Relaxed point defects in Li2Zn2S3 (P42/nmc)

Each is one defect in a periodic cell, named by the atoms that it adds and removes. Nearby atoms may have rearranged, and its site needn't be the most stable one. Unless it was free, the lattice is the bulk crystal's, which may come from another functional.

One Zn vacancy (Li32S48Zn31, net moment 1.6 μB), relaxed in r2SCAN:
111
Lattice="7.7712 7.7712 0 -7.7712 7.7712 0 0 15.5423 16.4435" pbc="T T T"
S 0 3.89 0.028
S -3.874 7.773 -0.001
S 0 7.773 0.002
S 3.874 7.773 -0.001
S -3.874 11.655 -0.001
S 0 11.655 0.002
S 3.874 11.655 -0.001
S 0 15.538 0.028
Zn -3.886 5.828 1.301
Zn 0 5.806 1.293
Zn 3.886 5.828 1.301
Zn -3.872 9.714 1.332
Zn 0 9.714 1.317
Zn 3.872 9.714 1.332
Zn 0 13.622 1.293
S -1.945 5.83 2.68
S 1.945 5.83 2.68
S -5.699 9.714 2.696
S -1.907 9.714 2.687
S 1.907 9.714 2.687
S 5.699 9.714 2.696
S -1.945 13.598 2.68
S 1.945 13.598 2.68
Li -5.8 11.636 3.946
Li 5.8 11.636 3.946
Li -1.972 15.563 3.946
Li 1.972 15.563 3.946
Li 0 17.485 3.88
Li -1.939 7.771 3.964
Li 1.939 7.771 3.964
Li -1.939 11.657 3.964
Li 1.939 11.657 3.964
Li 0 5.799 4.26
Li -3.875 9.714 4.257
Li 0 9.714 4.274
Li 3.875 9.714 4.257
Li -3.886 13.6 4.263
Li 0 13.629 4.26
Li 3.886 13.6 4.263
S 0 15.614 5.498
S 0 19.356 5.498
S 0 7.754 5.556
S -3.874 11.661 5.565
S 0 11.674 5.556
S 3.874 11.661 5.565
S -3.897 15.538 5.565
S 3.897 15.538 5.565
Zn -1.94 11.665 6.927
Zn 1.94 11.665 6.927
Zn -5.831 15.534 6.927
Zn 5.831 15.534 6.927
Zn -1.924 15.558 6.891
Zn 1.924 15.558 6.891
Zn -1.924 19.412 6.891
Zn 1.924 19.412 6.891
S -1.936 13.617 8.221
S 1.936 13.617 8.221
S -5.831 17.485 8.231
S -1.939 17.485 8.228
S 1.939 17.485 8.228
S 5.831 17.485 8.231
S -1.936 21.354 8.221
S 1.936 21.354 8.221
Zn 0 9.714 9.536
Zn -3.886 13.6 9.524
Zn 0 13.613 9.536
Zn 3.886 13.6 9.524
Zn -3.883 17.485 9.532
Zn 0 17.485 9.54
Zn 3.883 17.485 9.532
Zn 0 21.358 9.536
S 0 11.662 10.904
S -3.887 15.54 10.904
S 0 15.545 10.915
S 3.887 15.54 10.904
S -3.887 19.431 10.904
S 0 19.425 10.915
S 3.887 19.431 10.904
S 0 23.308 10.904
Li -1.946 15.55 12.206
Li 1.946 15.55 12.206
Li -5.83 19.431 12.192
Li -1.946 19.42 12.206
Li 1.946 19.42 12.206
Li 5.83 19.431 12.192
Li -1.941 23.311 12.192
Li 1.941 23.311 12.192
Li 0 13.608 12.499
Li -3.888 17.485 12.496
Li 0 17.485 12.514
Li 3.888 17.485 12.496
Li -3.886 21.371 12.497
Li 0 21.362 12.499
Li 3.886 21.371 12.497
Li 0 25.256 12.483
S -1.951 17.485 13.779
S 1.951 17.485 13.779
S -5.829 21.38 13.779
S -1.942 21.362 13.779
S 1.942 21.362 13.779
S 5.829 21.38 13.779
S -1.935 25.256 13.77
S 1.935 25.256 13.77
Zn -1.942 23.306 15.143
Zn 1.942 23.306 15.143
Zn -1.942 27.206 15.143
Zn 1.942 27.206 15.143
Zn -1.915 19.41 15.191
Zn 1.915 19.41 15.191
Zn -5.856 23.332 15.191
Zn 5.856 23.332 15.191
